Relaxed structures: amorphous SiO2/HfO2 with an oxide layer of 50% Nb and 50% Sr

Each slab has the added oxide between SiO2 below and HfO2 above. Learned potentials melted, quenched and relaxed it. DFT then relaxed only its middle, for up to 12 steps.

A slab (Hf24Nb4O110Si24Sr4), relaxed in r2SCAN:
166
Lattice="10.5 0 0 0 10.5 0 0 0 29" pbc="T T F"
O 7.79 6.24 5.028
O 10.41 6.859 5.019
O 4.939 6.402 5.08
O 6.233 4.165 5.253
O 9.533 4.225 5.359
O 2.525 7.428 5.403
O 0.733 9.463 5.39
O 2.498 0.951 5.568
Si 6.339 5.727 5.583
Si 9.263 5.832 5.611
O 10.414 1.648 5.675
O 7.831 2.153 5.65
Si 0.988 7.881 5.739
O 5.089 1.95 5.812
Si 1.001 0.464 6.016
Si 6.422 2.822 6.121
Si 9.294 2.764 6.084
Si 3.802 6.824 6.195
Si 3.625 1.691 6.48
O 2.949 3.075 6.967
O 3.467 5.588 7.229
O 6.349 5.993 7.19
O 9.305 6.053 7.235
O 4.55 7.909 7.16
O 0.857 7.606 7.341
O 0.977 0.293 7.622
O 1.061 4.887 7.578
O 3.947 0.714 7.713
O 9.174 3.035 7.708
O 6.599 3.22 7.708
O 7.126 8.416 7.665
Si 2.572 4.368 7.841
Si 5.906 7.375 7.895
Si 0.24 6.236 7.971
O 9.079 9.995 8.354
O 6.504 0.295 8.458
Si 7.905 3.385 8.685
Si 7.565 9.588 8.684
Si 0.07 10.35 8.893
Si 4.946 0.655 8.968
O 3.021 4.094 9.356
O 5.609 7.121 9.439
O 7.808 4.79 9.512
O 0.59 6.526 9.525
O 0.663 9.118 9.716
O 4.766 2.07 9.769
O 8.149 2.316 9.912
O 4.519 9.956 9.942
O 10.417 1.002 9.973
O 7.345 8.981 10.224
Si 1.236 7.787 10.38
Si 3.855 3.247 10.466
O 2.842 7.97 10.505
Si 6.336 7.74 10.721
Si 9.417 1.88 10.893
Si 7.922 5.196 11.095
Si 3.824 9.105 11.183
O 10.441 3.079 11.287
O 4.828 4.251 11.306
O 9.446 5.474 11.431
O 7.17 6.588 11.432
O 2.696 2.644 11.456
O 5.235 8.352 11.726
O 0.656 7.451 11.862
O 1.485 4.918 12.046
Si 1.328 3.283 12.133
O 7.34 4.06 12.111
Sr 6.672 0.201 12.226
O 8.807 1.274 12.233
Si 0.241 5.933 12.255
O 3.259 10.009 12.314
Si 5.77 3.679 12.544
O 5.446 2.132 12.635
O 1.166 2.663 13.587
Sr 3.38 1.307 13.833
O 10.305 5.855 13.81
O 5.572 4.373 13.996
Sr 9.17 2.961 14.151
O 5.767 10.4 14.359
O 2.171 7.505 15.008
Nb 0.54 6.869 15.284
O 7.192 2.223 15.39
O 6.929 7.575 15.514
O 9.81 8.237 15.634
Nb 6.106 0.702 15.93
O 4.766 2.199 15.948
Nb 5.813 3.885 15.884
Sr 4.467 7.614 15.9
O 7.431 4.688 16.375
O 4.522 5.103 16.457
O 0.57 5.543 16.532
O 7.788 10.23 16.495
Nb 8.099 8.229 16.649
O 4.586 9.996 16.636
O 8.782 6.813 17.819
O 6.061 0.93 18.242
O 2.362 1.152 18.244
O 5.941 3.704 18.195
O 2.641 6.418 18.21
O 6.772 8.703 18.167
O 9.579 1.227 18.311
O 2.532 3.873 18.322
O 5.948 6.299 18.321
O 2.377 9.154 18.327
O 9.567 9.197 18.331
O 9.563 4.145 18.402
Hf 7.672 5.118 18.429
Hf 0.937 5.109 18.476
Hf 4.029 10.485 18.482
Hf 4.25 5.167 18.609
Hf 7.88 0.014 18.683
Hf 0.725 10.49 18.786
O 0.624 6.682 19.717
Hf 2.502 2.536 19.838
Hf 6.001 2.472 19.815
Hf 9.517 2.652 19.821
Hf 6.07 7.693 19.831
Hf 2.518 7.762 19.77
Hf 9.404 7.786 19.814
O 4.236 1.417 19.978
O 4.38 9.163 20.047
O 7.78 1.452 20.104
O 4.249 6.644 20.107
O 7.796 6.575 20.093
O 0.753 1.417 20.197
O 7.691 3.924 20.19
O 0.814 3.939 20.264
O 4.298 3.917 20.269
O 0.75 9.164 20.322
O 7.814 9.218 20.329
O 2.527 2.789 21.934
O 6.024 2.788 21.934
O 9.525 2.789 21.936
O 2.523 8.039 21.936
O 6.026 8.039 21.938
O 9.525 8.039 21.938
O 2.527 0.064 22.131
O 6.028 0.063 22.13
O 9.525 0.063 22.135
O 2.529 5.314 22.128
O 6.025 5.314 22.131
O 9.526 5.312 22.134
Hf 0.777 4.2 22.419
Hf 4.276 4.2 22.419
Hf 7.775 4.2 22.419
Hf 0.776 9.45 22.422
Hf 7.776 9.45 22.424
Hf 4.276 9.451 22.419
Hf 2.527 1.536 23.518
Hf 6.027 1.535 23.518
Hf 9.526 1.535 23.519
Hf 2.528 6.784 23.518
Hf 6.026 6.785 23.52
Hf 9.527 6.785 23.52
O 0.777 0.387 23.945
O 4.277 0.388 23.944
O 7.775 0.388 23.949
O 0.777 2.826 23.889
O 4.276 2.828 23.891
O 7.772 2.827 23.89
O 0.779 5.635 23.944
O 4.277 5.637 23.947
O 7.774 5.638 23.944
O 0.776 8.075 23.892
O 4.272 8.078 23.89
O 7.775 8.077 23.895

A slab (Hf24Nb4O110Si24Sr4), relaxed in r2SCAN:
166
Lattice="10.5 0 0 0 10.5 0 0 0 29" pbc="T T F"
O 7.074 5.351 5.123
O 8.519 3.264 5.194
O 4.987 6.878 5.283
O 9.658 9.838 5.314
O 0.181 1.954 5.462
O 0.359 4.674 5.474
O 10.15 7.222 5.486
O 5.812 2.971 5.561
O 3.707 4.437 5.598
O 2.232 6.563 5.553
O 7.643 7.976 5.563
Si 7.146 3.866 5.791
Si 6.57 6.749 5.773
Si 9.993 3.36 5.885
Si 3.713 6.039 5.946
Si 9.18 8.419 5.99
Si 0.029 0.477 6.114
Si 0.732 6.16 6.054
O 3.584 1.677 6.206
Si 4.358 3.107 6.295
O 1.559 10.446 6.322
Si 2.772 0.63 7.164
O 7.267 3.893 7.416
O 6.54 6.491 7.362
O 9.819 3.483 7.497
O 3.912 6.239 7.55
O 9.779 0.637 7.558
O 9.44 8.628 7.609
O 0.684 6.24 7.684
O 3.672 9.899 7.766
O 4.418 3.445 7.865
O 2.139 1.494 8.393
Si 8.556 4.02 8.371
Si 5.299 6.483 8.373
Si 9.726 9.904 8.635
O 8.817 5.601 8.694
O 5.273 8.009 8.924
Si 10.31 6.093 9.04
Si 4.065 9.072 9.092
Si 4.354 4.076 9.319
O 2.897 4.733 9.432
O 0.682 10.028 9.391
O 5.431 5.296 9.472
O 2.805 8.19 9.619
Si 1.351 0.993 9.733
O 8.498 9.886 9.679
O 8.156 3.459 9.864
O 0.459 4.925 10.001
O 10.207 7.3 10.119
O 0.053 1.808 10.271
O 4.514 10.112 10.263
O 4.449 2.96 10.488
Si 1.917 4.976 10.661
O 2.462 1.19 10.926
Si 2.718 7.873 11.213
Si 8.14 9.723 11.259
Si 8.197 4.103 11.396
O 8.452 5.698 11.357
O 2.297 6.335 11.443
Si 3.28 2.483 11.51
Si 9.519 6.936 11.605
O 6.587 9.583 11.638
O 2.147 3.706 11.662
Si 4.99 9.532 11.719
Si 9.891 1.736 11.763
O 4.232 8.081 11.825
O 1.705 8.993 11.819
O 8.691 0.623 11.907
O 8.732 8.36 11.892
O 9.424 3.247 12.122
O 6.96 3.776 12.398
O 0.462 1.306 12.885
O 10.375 6.586 12.879
O 3.801 2.368 13.012
O 4.519 10.321 13.043
Nb 1.314 9.937 13.43
O 10.202 9.483 13.976
Sr 1.623 3.467 14.121
O 2.316 8.487 14.312
Nb 7.023 3.878 14.393
O 2.274 0.753 14.465
Nb 4.5 1.12 14.482
O 6.202 1.615 14.498
O 7.622 5.547 14.595
Sr 9.121 7.407 14.755
O 2.45 5.538 15.108
Sr 9.087 0.745 15.293
O 8.351 3.06 15.363
O 3.553 2.563 15.671
O 5.677 4.006 15.732
Nb 2.325 7.241 15.673
O 7.963 9.188 16.031
O 4.125 0.051 16.159
O 0.83 2.681 16.427
O 0.708 10.294 16.384
Hf 2.254 1.028 16.491
O 0.683 7.589 16.539
O 3.699 7.808 16.797
Hf 4.285 3.838 17.202
Sr 7.558 4.088 17.575
O 2.558 5.014 17.923
O 5.49 5.377 17.895
Hf 7.686 9.291 17.89
O 6.061 0.071 17.987
O 9.34 0.092 17.994
O 9.832 4.973 17.966
Hf 0.416 9.099 17.98
Hf 4.419 9.226 18.024
Hf 0.95 3.756 18.072
O 2.76 2.319 18.203
O 2.429 10.068 18.194
O 5.373 2.741 18.415
O 6.174 8.049 18.369
O 9.136 7.974 18.499
O 7.88 2.385 19.296
O 0.991 7.534 19.26
Hf 6.116 1.313 19.536
O 0.544 2.328 19.452
Hf 9.68 6.291 19.474
Hf 5.757 6.414 19.488
O 3.966 7.743 19.473
Hf 2.308 1 19.644
Hf 2.552 6.3 19.587
Hf 9.372 1.175 19.66
O 7.716 5.641 19.857
O 4.243 0.21 19.965
O 0.637 10.317 20.032
O 0.823 5.081 20.082
O 7.709 10.384 20.089
O 4.202 5.18 20.164
O 2.466 1.113 21.71
O 5.971 1.109 21.709
O 9.469 1.113 21.713
O 2.466 6.364 21.711
O 5.97 6.36 21.706
O 9.472 6.361 21.707
O 2.469 3.834 21.906
O 5.969 3.832 21.899
O 9.47 3.833 21.908
O 2.468 9.085 21.908
O 5.97 9.082 21.902
O 9.468 9.084 21.903
Hf 0.72 4.949 22.195
Hf 4.219 4.948 22.191
Hf 7.72 4.947 22.189
Hf 0.717 10.199 22.195
Hf 4.22 10.197 22.192
Hf 7.719 10.199 22.193
Hf 2.469 2.361 23.295
Hf 5.969 2.362 23.292
Hf 9.468 2.361 23.299
Hf 2.468 7.612 23.296
Hf 5.97 7.61 23.292
Hf 9.468 7.611 23.293
O 0.719 1.067 23.67
O 4.218 1.065 23.664
O 7.719 1.067 23.669
O 0.719 3.51 23.722
O 4.22 3.507 23.718
O 7.715 3.509 23.72
O 0.717 6.316 23.669
O 4.221 6.314 23.665
O 7.72 6.316 23.662
O 0.716 8.759 23.72
O 4.22 8.756 23.719
O 7.718 8.758 23.72

A slab (Hf24Nb4O110Si24Sr4), relaxed in r2SCAN:
166
Lattice="10.5 0 0 0 10.5 0 0 0 29" pbc="T T F"
O 1.726 0.815 5.074
O 8.563 4.352 5.128
O 8.873 7.211 5.207
O 9.904 9.843 5.195
O 4.494 1.259 5.273
O 7.326 1.817 5.398
O 9.898 2.016 5.432
O 2.766 3.223 5.455
Si 0.227 0.651 5.736
O 5.592 3.574 5.679
O 6.58 5.995 5.736
Si 2.967 1.622 5.766
Si 8.563 2.838 5.813
Si 8.208 5.837 5.783
Si 5.797 2.002 5.941
O 1.761 5.754 5.96
Si 9.53 8.482 6.023
Si 2.728 4.519 6.409
Si 5.654 4.928 6.544
O 0.451 7.987 6.577
O 4.114 5.325 6.67
Si 1.43 6.865 7.111
O 8.553 8.902 7.236
O 0.432 0.506 7.352
O 2.876 1.287 7.36
O 8.455 3.114 7.427
O 8.64 5.703 7.354
O 5.712 1.647 7.511
O 2.737 7.598 7.741
O 2.188 3.916 7.824
O 6.353 4.644 7.991
Si 7.969 4.474 8.201
Si 1.719 0.686 8.335
O 0.811 6.047 8.363
Si 8.082 9.222 8.733
O 6.681 10.021 8.654
O 1.757 9.696 8.838
Si 5.738 0.798 8.888
Si 1.776 4.92 9.064
Si 1.929 8.205 9.317
O 8.256 7.809 9.533
O 4.486 10.324 9.452
O 9.05 10.225 9.604
O 1.77 1.576 9.698
O 8.479 4.338 9.683
O 3.011 5.735 9.753
O 6.227 2.013 9.87
O 0.486 7.762 10.072
O 0.897 4.21 10.187
O 5.143 7.399 10.283
O 5.119 4.485 10.423
Si 4.494 8.943 10.448
O 2.958 8.431 10.554
Si 4.354 5.926 10.69
Si 9.441 7.56 10.654
Si 5.868 3.154 10.993
Si 9.233 10.333 11.239
Si 1.543 1.26 11.27
Si 8.518 4.585 11.272
O 8.961 6.167 11.385
O 0.256 0.359 11.483
O 7.145 3.848 11.775
Si 0.784 4.068 11.803
O 9.232 8.737 11.775
O 5.077 9.752 11.783
O 4.926 2.193 11.934
O 8.105 0.564 12.05
O 2.813 0.577 12.082
O 1.464 2.627 12.136
O 9.688 3.832 12.105
O 4.038 5.969 12.252
Si 4.446 0.688 12.367
O 1.408 5.281 12.588
Sr 7.302 9.651 13.707
Nb 2.871 5.867 13.85
O 4.595 0.634 13.948
O 3.129 7.533 14.368
Hf 2.354 1.112 14.531
O 0.558 0.498 14.78
O 1.932 2.901 15.005
O 3.823 4.769 14.966
Sr 9.576 2.655 15.152
O 8.422 0.357 15.33
O 1.219 5.519 15.271
O 0.469 8.214 15.378
O 7.344 3.577 15.751
Sr 5.507 2.062 15.909
Hf 10.004 9.859 16.104
O 3.167 0.644 16.172
O 9.031 5.332 16.212
Nb 10.408 6.58 16.156
O 8.698 8.052 16.367
Hf 2.559 4.135 16.58
Sr 3.621 8.266 16.676
Nb 7.594 4.395 17.398
O 2.756 5.964 17.371
O 5.97 7.725 17.363
O 3.873 2.93 17.496
O 5.89 5.111 17.517
O 9.094 2.555 17.577
O 0.882 10.299 17.619
O 1.29 2.99 17.763
O 8.93 10.024 17.91
O 6.442 10.199 17.866
O 0.334 6.61 17.961
Nb 7.612 8.374 17.966
O 6.535 2.723 18.066
Hf 2.606 1.152 18.169
O 3.508 9.885 18.386
Hf 7.834 1.184 18.482
O 7.845 6.447 18.51
O 9.059 4.449 19.147
Hf 5.632 6.383 19.218
O 3.988 7.565 19.243
Hf 10.42 2.939 19.272
Hf 2.432 6.362 19.284
Hf 5.017 3.239 19.408
Hf 10.47 9.882 19.43
O 9.095 8.282 19.532
Hf 5.121 10.036 19.48
O 4.064 1.441 19.58
O 3.93 4.944 19.573
Hf 9.681 6.322 19.627
O 1.317 1.153 19.834
O 9.333 1.195 19.786
O 1.033 4.864 19.914
O 1.232 8.099 19.915
O 6.446 8.306 19.864
O 6.52 1.081 20.004
O 6.471 4.636 19.995
O 0.01 2.946 21.553
O 5.26 2.946 21.559
O 0.008 6.447 21.555
O 5.258 6.448 21.56
O 0.008 9.945 21.554
O 5.257 9.947 21.56
O 2.539 2.947 21.753
O 7.787 2.947 21.757
O 2.537 6.446 21.754
O 7.785 6.45 21.758
O 2.536 9.947 21.754
O 7.785 9.948 21.757
Hf 1.425 1.197 22.037
Hf 6.674 1.198 22.045
Hf 1.426 4.695 22.038
Hf 6.676 4.697 22.044
Hf 1.424 8.196 22.038
Hf 6.672 8.198 22.047
Hf 4.011 2.945 23.144
Hf 9.263 2.946 23.141
Hf 4.008 6.445 23.144
Hf 9.261 6.447 23.141
Hf 4.008 9.946 23.144
Hf 9.261 9.946 23.141
O 0.056 1.197 23.509
O 5.305 1.196 23.517
O 0.057 4.694 23.509
O 5.305 4.696 23.514
O 0.056 8.197 23.512
O 5.304 8.197 23.519
O 2.863 1.197 23.567
O 8.116 1.198 23.57
O 2.865 4.697 23.568
O 8.117 4.699 23.569
O 2.863 8.197 23.566
O 8.116 8.199 23.57

A slab (Hf24Nb4O110Si24Sr4), relaxed in r2SCAN:
166
Lattice="10.5 0 0 0 10.5 0 0 0 29" pbc="T T F"
O 9.453 1.031 5.12
O 2.692 1.472 5.133
O 0.976 9.902 5.112
O 9.105 8.671 5.319
O 3.424 9.337 5.305
O 3.265 4.152 5.355
O 4.354 6.725 5.378
O 8.498 3.562 5.502
Si 9.963 10.041 5.632
Si 2.359 10.477 5.727
O 0.69 3.065 5.75
O 5.934 4.643 5.79
O 8.193 6.123 5.846
Si 9.647 2.476 5.915
Si 2.338 2.895 5.883
Si 4.397 5.188 5.993
Si 4.208 8.184 6.125
Si 7.524 4.675 6.23
O 5.645 8.907 6.404
Si 8.807 7.499 6.452
O 10.143 7.243 7.315
O 9.979 10.101 7.254
O 2.252 0.192 7.359
O 2.799 2.696 7.439
O 9.347 2.107 7.478
O 3.351 7.867 7.478
O 7.481 0.161 7.606
O 3.961 5.355 7.561
O 7.769 8.031 7.559
Si 6.704 9.219 7.589
O 7.533 4.379 7.816
Si 9.003 0.622 8.035
Si 2.952 1.328 8.304
Si 3.072 6.487 8.314
O 1.5 6.109 8.447
O 4.458 0.77 8.568
Si 0.154 6.91 8.809
Si 8.607 4.511 8.981
O 5.952 9.169 9.018
O 9.484 5.765 9.21
O 9.133 0.567 9.61
O 2.196 1.478 9.716
Si 4.798 10.097 9.675
O 3.648 6.561 9.791
O 8.834 3.381 10.008
O 0.315 7.975 9.95
O 3.549 9.15 10.033
Si 3.561 7.757 10.873
O 0.919 3.357 11.005
O 5.176 0.201 11.099
Si 9.131 0.362 11.226
Si 2.115 2.199 11.196
O 3.543 2.978 11.366
Si 9.851 3.279 11.362
O 5.434 4.92 11.367
O 2.161 7.723 11.65
O 10.122 9.672 11.565
O 6.184 2.461 11.711
O 4.963 7.526 11.699
Si 0.554 8.272 11.716
O 7.636 0.114 11.8
O 9.48 1.818 11.852
O 7.549 6.451 11.853
Si 4.943 3.497 12.017
Si 6.231 0.881 12.098
Si 5.927 6.268 12.136
O 10.123 7.007 12.174
O 9.366 4.486 12.298
O 1.685 1.202 12.363
Si 8.944 6.042 12.654
O 0.995 8.899 13.351
O 4.774 3.693 13.587
O 5.84 0.714 13.651
O 5.832 6.173 13.731
Nb 1.044 0.151 14.092
O 9.916 0.843 14.223
O 8.81 6.106 14.254
O 2.907 0.911 14.625
O 4.204 8.877 14.775
Nb 4.596 0.074 15.105
Nb 5.08 4.929 15.145
Sr 7.104 7.9 15.221
O 3.333 5.303 15.266
Sr 2.152 7.621 15.32
O 7.968 3.937 15.517
Sr 7.973 1.513 15.59
Nb 9.554 4.784 15.741
O 0.249 3.37 15.873
O 0.969 9.987 15.918
Sr 2.723 2.911 15.964
O 6.37 10.08 15.995
O 5.26 3.252 16.124
O 0.196 6.375 16.103
O 5.798 6.3 16.239
O 4.252 0.611 16.945
O 9.56 1.306 17.695
O 9.491 4.787 17.727
O 1.642 1.481 17.846
O 1.722 8.18 17.835
O 9.69 8.372 17.819
O 6.766 1.422 17.937
O 6.98 8.236 17.882
O 4.451 8.274 17.869
Hf 0.365 10.054 17.944
O 1.564 4.715 17.959
O 4.35 4.887 17.996
Hf 5.681 9.966 18.01
Hf 5.676 3.222 18.146
O 6.881 4.829 18.051
Hf 0.34 6.616 18.137
Hf 0.279 3.031 18.203
Hf 5.567 6.572 18.291
O 4.06 2.825 19.289
Hf 8.204 1.292 19.405
Hf 2.928 4.83 19.432
Hf 3.032 8.329 19.382
Hf 8.299 8.357 19.406
Hf 2.86 1.241 19.46
Hf 8.218 4.834 19.494
O 4.124 10.178 19.476
O 9.347 3.058 19.616
O 9.371 6.552 19.577
O 9.383 10.122 19.558
O 4.081 6.6 19.746
O 1.548 10.036 19.743
O 6.851 10.053 19.804
O 1.543 3.037 19.908
O 6.829 3.084 19.921
O 1.583 6.534 19.851
O 6.856 6.576 19.922
O 2.718 1.312 21.543
O 7.969 1.311 21.545
O 2.718 4.806 21.541
O 7.967 4.808 21.546
O 2.716 8.311 21.539
O 7.965 8.309 21.544
O 0.19 1.315 21.739
O 5.44 1.307 21.733
O 0.188 4.81 21.737
O 5.439 4.804 21.738
O 0.188 8.311 21.739
O 5.438 8.305 21.735
Hf 1.307 3.062 22.027
Hf 6.558 3.056 22.026
Hf 1.302 6.56 22.023
Hf 6.553 6.556 22.027
Hf 1.304 10.062 22.025
Hf 6.555 10.057 22.026
Hf 3.972 1.306 23.127
Hf 9.221 1.311 23.13
Hf 3.969 4.803 23.127
Hf 9.22 4.808 23.13
Hf 3.967 8.305 23.124
Hf 9.217 8.309 23.129
O 2.677 3.06 23.503
O 7.926 3.059 23.503
O 2.673 6.561 23.494
O 7.922 6.562 23.501
O 2.674 10.057 23.498
O 5.116 10.056 23.548
O 7.923 10.06 23.501
O 5.119 3.052 23.552
O 10.369 3.062 23.556
O 5.114 6.554 23.55
O 10.365 6.558 23.552
O 10.365 10.061 23.551

A slab (Hf24Nb4O110Si24Sr4), relaxed in r2SCAN:
166
Lattice="10.5 0 0 0 10.5 0 0 0 29" pbc="T T F"
O 9.097 1.572 5.084
O 8.231 4.339 5.172
O 7.171 6.848 5.174
O 8.261 9.441 5.229
O 0.413 10.182 5.473
Si 9.341 0.075 5.735
O 5.529 4.785 5.844
O 3.192 10.084 5.825
Si 8.939 3.014 5.876
Si 7.1 5.345 5.854
Si 7.196 8.347 5.862
O 5.653 8.899 5.879
O 5.599 0.946 6.058
O 2.897 3.779 6.297
O 10.487 3.394 6.386
Si 4.717 10.113 6.445
Si 1.708 10.411 6.457
O 1.726 1.472 6.895
O 7.702 2.66 6.899
Si 4.393 4.19 6.903
Si 1.526 3.075 6.961
Si 6.295 1.896 7.196
O 9.164 0.213 7.352
O 7.541 5.536 7.414
O 7.702 8.119 7.391
O 5.116 2.912 7.598
O 1.435 9.415 7.713
O 4.138 5.215 8.135
O 4.487 10.1 8.054
O 6.744 0.899 8.388
Si 7.386 6.855 8.358
O 1.603 3.578 8.494
O 3.116 7.524 8.548
Si 8.28 0.438 8.673
O 5.848 6.997 8.857
Si 4.315 6.526 9.03
Si 2.058 8.682 9.011
O 8.71 1.692 9.637
O 8.161 9.622 9.589
O 8.303 6.74 9.666
Si 4.43 10.119 9.654
O 0.758 8.243 9.856
O 2.939 9.622 10.008
O 4.543 1.119 10.11
Si 1.949 3.648 10.092
O 3.555 3.379 10.418
O 5.604 9.318 10.409
O 1.768 5.164 10.638
O 4.153 6.258 10.613
O 6.381 2.897 10.787
Si 4.767 2.426 10.943
O 0.906 2.717 10.919
Si 7.145 9.584 10.868
Si 7.807 2.018 10.972
Si 8.335 6.918 11.291
O 7.269 0.568 11.542
Si 0.669 8.059 11.472
Si 2.829 5.984 11.57
O 9.907 7.071 11.737
O 7.59 8.31 11.729
O 8.867 2.75 11.939
O 2.105 7.421 11.87
O 7.764 5.727 12.148
Si 10.487 2.718 12.297
O 0.431 9.421 12.276
O 4.62 2.281 12.555
Sr 5.726 4.667 12.811
O 3.41 5.453 12.933
O 0.266 1.352 13.094
O 0.309 3.913 13.285
O 3.877 10.091 13.354
Si 0.143 10.303 13.616
Sr 9.401 5.652 13.937
Nb 4.824 0.926 13.99
Sr 3.658 7.769 14.132
O 6.416 0.07 14.222
O 0.967 7.258 14.317
O 9.245 9.992 14.341
O 6.59 3.078 14.538
O 5.579 6.163 14.667
O 1.395 10.14 14.719
O 8.093 7.641 15.381
O 4.095 1.427 15.647
Sr 1.256 3.126 15.555
Hf 7.647 9.746 15.556
O 0.251 5.386 16.007
Nb 6.554 6.761 16.036
O 5.647 8.565 16.015
Nb 1.142 7.115 16.102
Nb 7.275 2.987 16.184
O 9.175 3.253 16.289
Si 1.056 10.253 16.322
O 7.729 1.153 16.394
O 2.99 7.419 16.377
O 0.224 1.107 16.501
O 7.518 5.072 16.458
O 0.243 8.811 16.587
O 2.389 10.278 17.283
O 5.846 2.8 17.628
O 2.922 3.093 17.607
O 7.826 9.359 17.609
Hf 4.087 1.56 17.732
Hf 9.577 4.931 17.738
O 5.57 6.771 17.835
Hf 4.348 8.422 17.833
O 0.433 3.383 17.991
O 0.349 6.764 17.997
O 5.148 10.24 18.026
Hf 9.631 1.724 18.186
O 8.369 6.503 18.431
Hf 9.409 8.376 18.549
O 10.299 10.248 18.554
O 8.413 3.564 18.698
O 2.718 8.365 19.121
O 7.963 1.216 19.3
O 2.828 1.308 19.42
Hf 1.83 3.272 19.396
Hf 6.749 10.142 19.406
Hf 6.697 3.017 19.534
O 2.818 5.048 19.506
Hf 1.58 10.196 19.477
Hf 1.631 6.564 19.617
Hf 6.731 6.766 19.552
O 5.427 8.379 19.836
O 0.331 1.657 19.922
O 5.504 1.43 19.969
O 5.975 4.908 19.955
O 0.213 5.03 19.952
O 7.994 8.522 19.958
O 0.33 8.364 20.054
O 1.47 3.194 21.619
O 6.72 3.188 21.625
O 1.469 6.692 21.623
O 6.719 6.693 21.624
O 1.468 10.191 21.618
O 6.72 10.198 21.625
O 4.192 3.192 21.818
O 9.442 3.194 21.816
O 4.193 6.692 21.819
O 9.441 6.693 21.817
O 4.192 10.194 21.814
O 9.441 10.192 21.814
Hf 0.056 1.443 22.1
Hf 5.31 1.443 22.11
Hf 0.058 4.944 22.106
Hf 5.306 4.942 22.108
Hf 0.057 8.443 22.104
Hf 5.307 8.444 22.105
Hf 2.72 3.19 23.206
Hf 7.972 3.191 23.209
Hf 2.721 6.691 23.207
Hf 7.971 6.692 23.208
Hf 2.72 10.191 23.203
Hf 7.973 10.192 23.208
O 1.426 1.443 23.573
O 3.868 1.44 23.632
O 6.677 1.446 23.588
O 9.12 1.441 23.629
O 1.426 4.943 23.581
O 3.868 4.941 23.632
O 6.677 4.944 23.581
O 9.119 4.942 23.632
O 1.426 8.447 23.578
O 3.867 8.442 23.629
O 6.677 8.446 23.578
O 9.119 8.443 23.632
